Relaxed surfaces of AgCu7 (P4/mmm)

Miller indices refer to the conventional cell with roughly a = 2.6 Å, c = 13.9 Å. A slab's termination, or an adsorbate's site, needn't be the most stable one. Unless it was free, the lattice is the bulk crystal's, which may come from another functional.

A (001) slab (1 Ag and 7 Cu atoms), relaxed in r2SCAN with the first 3 atoms held:
8
Lattice="2.6395 0 0 0 2.6395 0 0 0 26.414" pbc="T T F"
Cu 0 0 10.874
Cu 1.32 1.32 12.542
Cu 0 0 14.211
Ag 0 0 7.221
Cu 1.32 1.32 9.199
Cu 1.32 1.32 15.88
Cu 0 0 17.566
Cu 1.32 1.32 19.175

A (104) slab (5 Ag and 35 Cu atoms), relaxed in r2SCAN:
40
Lattice="2.6395 0 0 0 17.5525 0 0 0 23.1417" pbc="T T F"
Ag 0 11.166 7.088
Cu 1.32 8.66 7.238
Cu 0 6.538 7.382
Cu 1.32 0.185 7.522
Cu 0 2.307 7.536
Cu 1.32 4.422 7.498
Cu 1.32 13.494 7.471
Cu 0 15.614 7.504
Cu 1.32 7.184 9.37
Ag 0 9.601 9.354
Cu 0 0.792 9.547
Cu 0 5.062 9.507
Cu 1.32 11.943 9.46
Cu 0 14.07 9.505
Cu 1.32 16.207 9.528
Cu 1.32 2.933 9.562
Cu 1.32 5.65 11.538
Cu 0 12.518 11.529
Cu 1.32 1.392 11.59
Cu 0 3.535 11.613
Ag 0 8.027 11.571
Cu 1.32 10.404 11.604
Cu 1.32 14.661 11.552
Cu 0 16.803 11.571
Cu 0 1.983 13.637
Cu 0 10.991 13.635
Cu 1.32 13.121 13.58
Cu 0 15.261 13.594
Cu 1.32 17.399 13.614
Cu 1.32 4.111 13.682
Ag 0 6.452 13.788
Cu 1.32 8.87 13.772
Cu 0 0.44 15.638
Cu 1.32 11.632 15.644
Cu 0 13.746 15.605
Cu 1.32 15.868 15.62
Cu 1.32 2.559 15.671
Cu 0 9.515 15.76
Cu 1.32 7.393 15.904
Ag 0 4.887 16.053

A (103) slab (10 Ag and 70 Cu atoms), relaxed in r2SCAN:
80
Lattice="2.6395 0 0 0 32.2071 0 0 0 25.8917" pbc="T T F"
Cu 1.32 19.944 7.542
Cu 0 17.839 7.674
Ag 0 13.32 7.831
Cu 0 6.304 7.914
Cu 1.32 15.708 7.869
Cu 1.32 4.167 8.043
Cu 0 2.033 8.232
Ag 0 29.755 8.24
Cu 1.32 10.909 8.282
Cu 1.32 32.115 8.406
Cu 1.32 27.255 8.607
Cu 0 8.852 8.68
Cu 0 25.14 8.905
Cu 1.32 23.019 9.144
Cu 0 20.921 9.372
Cu 1.32 18.727 9.63
Cu 1.32 7.103 9.8
Cu 0 16.556 9.803
Cu 0 4.943 10.009
Cu 1.32 14.392 10.001
Cu 1.32 2.806 10.189
Ag 0 11.993 10.311
Cu 0 0.669 10.373
Cu 1.32 30.749 10.534
Ag 0 28.398 10.626
Cu 1.32 9.663 10.69
Cu 1.32 25.958 10.833
Cu 0 23.828 11.107
Cu 1.32 21.705 11.359
Cu 0 19.575 11.569
Cu 0 7.842 11.734
Cu 1.32 17.423 11.759
Cu 0 15.279 11.948
Cu 1.32 5.726 11.973
Cu 0 3.586 12.162
Cu 1.32 13.183 12.273
Cu 1.32 1.445 12.35
Cu 0 31.513 12.544
Cu 1.32 29.408 12.807
Ag 0 10.912 12.946
Ag 0 27.016 12.946
Cu 1.32 24.623 13.084
Cu 0 22.518 13.348
Cu 1.32 20.379 13.541
Cu 1.32 8.641 13.619
Cu 0 18.238 13.73
Cu 0 6.545 13.943
Cu 1.32 16.098 13.919
Cu 1.32 4.401 14.133
Cu 0 13.982 14.158
Cu 0 2.249 14.323
Cu 1.32 0.119 14.533
Cu 0 30.203 14.785
Cu 1.32 28.073 15.059
Cu 1.32 12.161 15.202
Ag 0 25.634 15.266
Cu 1.32 23.282 15.358
Cu 0 21.155 15.518
Ag 0 9.831 15.581
Cu 1.32 19.018 15.703
Cu 1.32 7.432 15.891
Cu 0 16.881 15.883
Cu 0 5.268 16.088
Cu 1.32 14.721 16.092
Cu 1.32 3.097 16.262
Cu 0 0.903 16.519
Cu 1.32 31.012 16.748
Cu 0 28.891 16.987
Cu 0 12.972 17.212
Cu 1.32 26.776 17.285
Cu 1.32 21.916 17.486
Cu 1.32 10.915 17.61
Cu 0 19.791 17.66
Ag 0 24.276 17.651
Cu 1.32 17.657 17.848
Cu 1.32 6.116 18.023
Cu 0 15.52 17.978
Ag 0 8.504 18.061
Cu 0 3.985 18.217
Cu 1.32 1.88 18.35

A (110) slab (6 Ag and 42 Cu atoms), relaxed in r2SCAN:
48
Lattice="3.7328 0 0 0 14.0222 0 0 0 23.7319" pbc="T T F"
Ag 0 0 6.853
Cu 1.866 2.068 7.233
Cu 1.866 11.954 7.233
Cu 0 3.731 7.331
Cu 0 10.291 7.331
Cu 1.866 5.366 7.394
Cu 0 7.011 7.421
Cu 1.866 8.656 7.394
Ag 1.866 0 8.864
Cu 0 1.933 8.98
Cu 0 12.089 8.98
Cu 1.866 3.619 9.107
Cu 1.866 10.403 9.107
Cu 0 5.313 9.18
Cu 1.866 7.011 9.204
Cu 0 8.709 9.18
Ag 0 0 10.87
Cu 1.866 1.916 10.903
Cu 0 3.554 10.937
Cu 0 10.468 10.937
Cu 1.866 12.106 10.903
Cu 1.866 5.262 10.976
Cu 0 7.011 10.989
Cu 1.866 8.76 10.976
Cu 1.866 7.011 12.743
Cu 0 1.916 12.829
Cu 1.866 3.554 12.795
Cu 0 5.262 12.756
Cu 0 8.76 12.756
Cu 1.866 10.468 12.795
Cu 0 12.106 12.829
Ag 1.866 0 12.862
Cu 0 7.011 14.528
Cu 0 3.619 14.625
Cu 1.866 5.313 14.552
Cu 1.866 8.709 14.552
Cu 0 10.403 14.625
Cu 1.866 1.933 14.752
Cu 1.866 12.089 14.752
Ag 0 0 14.868
Cu 0 5.366 16.338
Cu 1.866 7.011 16.311
Cu 0 8.656 16.338
Cu 1.866 3.731 16.401
Cu 1.866 10.291 16.401
Cu 0 2.068 16.499
Cu 0 11.954 16.499
Ag 1.866 0 16.879

A (001) slab (4 Ag and 28 Cu atoms), relaxed in r2SCAN:
32
Lattice="2.6395 0 0 0 10.5579 0 0 0 28.4222" pbc="T T F"
Ag 0 0.094 7.341
Ag 0 7.824 7.341
Cu 1.32 1.406 9.21
Cu 1.32 3.959 9.24
Cu 1.32 6.512 9.21
Cu 1.32 9.238 9.2
Cu 0 0.011 10.858
Cu 0 2.654 10.876
Cu 0 5.264 10.876
Cu 0 7.908 10.858
Cu 1.32 1.331 12.538
Cu 1.32 6.588 12.538
Cu 1.32 9.238 12.524
Cu 1.32 3.959 12.571
Cu 0 0.003 14.193
Cu 0 2.637 14.229
Cu 0 5.282 14.229
Cu 0 7.916 14.193
Cu 1.32 1.309 15.885
Cu 1.32 3.959 15.898
Cu 1.32 6.61 15.885
Cu 1.32 9.238 15.852
Cu 0 7.933 17.546
Cu 0 10.543 17.546
Cu 0 2.629 17.564
Cu 0 5.29 17.564
Cu 1.32 1.233 19.212
Cu 1.32 3.959 19.222
Cu 1.32 6.685 19.212
Cu 1.32 9.238 19.182
Ag 0 2.545 21.081
Ag 0 5.373 21.081
